Relaxed surfaces of CrFe2Pt4 (I4/mmm)

Miller indices refer to the conventional cell with roughly a = 2.7 Å, c = 26.4 Å. A slab's termination, or an adsorbate's site, needn't be the most stable one. Unless it was free, the lattice is the bulk crystal's, which may come from another functional.

A (001) slab (2 Cr, 4 Fe and 8 Pt atoms), relaxed in r2SCAN:
14
Lattice="3.9473 0 0 0 3.9285 0 0 0 25.1119" pbc="T T F"
Pt 0 0 7.175
Pt 1.974 1.964 7.175
Fe 1.974 0 8.82
Fe 0 1.964 8.82
Pt 0 0 10.642
Pt 1.974 1.964 10.642
Cr 1.974 0 12.556
Cr 0 1.964 12.556
Pt 0 0 14.47
Pt 1.974 1.964 14.47
Fe 1.974 0 16.292
Fe 0 1.964 16.292
Pt 0 0 17.937
Pt 1.974 1.964 17.937

A (001) slab with H added as an adsorbate (8 Cr, 16 Fe, 1 H and 32 Pt atoms), relaxed in r2SCAN with the first 32 atoms held:
57
Lattice="-7.8946 0 0 -3.9473 -7.8571 0 0 0 25.1119" pbc="T T F"
Pt -9.868 -5.893 5.925
Pt -5.921 -5.893 5.925
Pt -7.895 -3.929 5.925
Pt -3.947 -3.929 5.925
Pt -5.921 -1.964 5.925
Pt -1.974 -1.964 5.925
Pt -3.947 0 5.925
Pt 0 0 5.925
Fe -7.895 -5.893 7.57
Fe -3.947 -5.893 7.57
Fe -5.921 -3.929 7.57
Fe -1.974 -3.929 7.57
Fe -7.895 -1.964 7.57
Fe -3.947 -1.964 7.57
Fe -5.921 0 7.57
Fe -1.974 0 7.57
Pt -9.868 -5.893 9.392
Pt -5.921 -5.893 9.392
Pt -7.895 -3.929 9.392
Pt -3.947 -3.929 9.392
Pt -5.921 -1.964 9.392
Pt -1.974 -1.964 9.392
Pt -3.947 0 9.392
Pt 0 0 9.392
Cr -7.895 -5.893 11.306
Cr -3.947 -5.893 11.306
Cr -5.921 -3.929 11.306
Cr -1.974 -3.929 11.306
Cr -7.895 -1.964 11.306
Cr -3.947 -1.964 11.306
Cr -5.921 0 11.306
Cr -1.974 0 11.306
Pt -3.948 -7.855 13.231
Pt -9.867 -5.895 13.23
Pt -5.921 -5.892 13.219
Pt -7.891 -3.927 13.212
Pt -3.948 -3.93 13.217
Pt -5.921 -1.963 13.217
Pt -1.977 -1.966 13.212
Pt -3.947 0 13.218
Fe -7.887 -5.887 15.04
Fe -3.954 -5.89 15.039
Fe -9.863 -3.924 15.034
Fe -5.923 -3.927 15.039
Fe -7.9 -1.968 15.034
Fe -3.945 -1.967 15.038
Fe -5.914 -0.002 15.038
Fe -1.982 -0.007 15.04
Pt -3.951 -7.852 16.706
Pt -9.864 -5.897 16.706
Pt -5.927 -5.876 16.684
Pt -7.903 -3.927 16.682
Pt -3.947 -3.923 16.682
Pt -5.922 -1.97 16.681
Pt -1.965 -1.966 16.682
Pt -3.941 -0.017 16.684
H -10.856 -6.872 17.802

A (001) slab with H added as an adsorbate (8 Cr, 16 Fe, 1 H and 32 Pt atoms), relaxed in r2SCAN with the first 32 atoms held:
57
Lattice="-7.8946 0 0 -3.9473 -7.8571 0 0 0 25.1119" pbc="T T F"
Pt -9.868 -5.893 5.925
Pt -5.921 -5.893 5.925
Pt -7.895 -3.929 5.925
Pt -3.947 -3.929 5.925
Pt -5.921 -1.964 5.925
Pt -1.974 -1.964 5.925
Pt -3.947 0 5.925
Pt 0 0 5.925
Fe -7.895 -5.893 7.57
Fe -3.947 -5.893 7.57
Fe -5.921 -3.929 7.57
Fe -1.974 -3.929 7.57
Fe -7.895 -1.964 7.57
Fe -3.947 -1.964 7.57
Fe -5.921 0 7.57
Fe -1.974 0 7.57
Pt -9.868 -5.893 9.392
Pt -5.921 -5.893 9.392
Pt -7.895 -3.929 9.392
Pt -3.947 -3.929 9.392
Pt -5.921 -1.964 9.392
Pt -1.974 -1.964 9.392
Pt -3.947 0 9.392
Pt 0 0 9.392
Cr -7.895 -5.893 11.306
Cr -3.947 -5.893 11.306
Cr -5.921 -3.929 11.306
Cr -1.974 -3.929 11.306
Cr -7.895 -1.964 11.306
Cr -3.947 -1.964 11.306
Cr -5.921 0 11.306
Cr -1.974 0 11.306
Pt -11.836 -7.853 13.214
Pt -7.898 -7.853 13.215
Pt -9.867 -5.895 13.215
Pt -5.92 -5.892 13.216
Pt -7.889 -3.934 13.214
Pt -3.951 -3.934 13.214
Pt -5.92 -1.965 13.213
Pt -1.972 -1.965 13.251
Fe -5.919 -7.843 15.024
Fe -9.866 -3.945 15.024
Fe -7.873 -1.966 15.025
Fe -3.964 -1.966 15.025
Fe -9.866 -7.851 15.052
Fe -7.892 -5.894 15.05
Fe -3.945 -5.894 15.05
Fe -5.918 -3.938 15.051
Pt -9.866 -5.893 16.692
Pt -5.919 -5.895 16.692
Pt -7.895 -3.929 16.676
Pt -3.942 -3.929 16.676
Pt -5.918 -1.967 16.689
Pt -1.969 -1.965 16.678
Pt -3.942 -0.002 16.676
Pt 0 -0.002 16.677
H -1.942 -1.96 18.261

A (001) slab with O added as an adsorbate (8 Cr, 16 Fe, 1 O and 32 Pt atoms, net moment 0.9 μB), relaxed in r2SCAN with the first 32 atoms held:
57
Lattice="-7.8946 0 0 -3.9473 -7.8571 0 0 0 25.1119" pbc="T T F"
Pt -9.868 -5.893 5.925
Pt -5.921 -5.893 5.925
Pt -7.895 -3.929 5.925
Pt -3.947 -3.929 5.925
Pt -5.921 -1.964 5.925
Pt -1.974 -1.964 5.925
Pt -3.947 0 5.925
Pt 0 0 5.925
Fe -7.895 -5.893 7.57
Fe -3.947 -5.893 7.57
Fe -5.921 -3.929 7.57
Fe -1.974 -3.929 7.57
Fe -7.895 -1.964 7.57
Fe -3.947 -1.964 7.57
Fe -5.921 0 7.57
Fe -1.974 0 7.57
Pt -9.868 -5.893 9.392
Pt -5.921 -5.893 9.392
Pt -7.895 -3.929 9.392
Pt -3.947 -3.929 9.392
Pt -5.921 -1.964 9.392
Pt -1.974 -1.964 9.392
Pt -3.947 0 9.392
Pt 0 0 9.392
Cr -7.895 -5.893 11.306
Cr -3.947 -5.893 11.306
Cr -5.921 -3.929 11.306
Cr -1.974 -3.929 11.306
Cr -7.895 -1.964 11.306
Cr -3.947 -1.964 11.306
Cr -5.921 0 11.306
Cr -1.974 0 11.306
Pt -9.868 -5.901 13.216
Pt -5.921 -5.893 13.228
Pt -7.883 -3.929 13.222
Pt -3.959 -3.929 13.222
Pt -5.921 -1.964 13.228
Pt -1.974 -1.956 13.216
Pt -3.947 0 13.227
Pt 0 0 13.227
Fe -1.974 -3.929 14.943
Fe -7.878 -5.904 15.034
Fe -3.964 -5.904 15.034
Fe -7.878 -1.953 15.034
Fe -3.964 -1.953 15.034
Fe -9.868 -7.822 15.069
Fe -5.921 -3.929 15.093
Fe -1.974 -0.035 15.069
Pt -9.868 -5.867 16.691
Pt -5.921 -5.913 16.698
Pt -7.907 -3.929 16.688
Pt -3.935 -3.929 16.688
Pt -1.974 -1.99 16.691
Pt -5.921 -1.944 16.698
Pt -3.947 0 16.698
Pt 0 0 16.698
O -1.974 -3.929 17.845
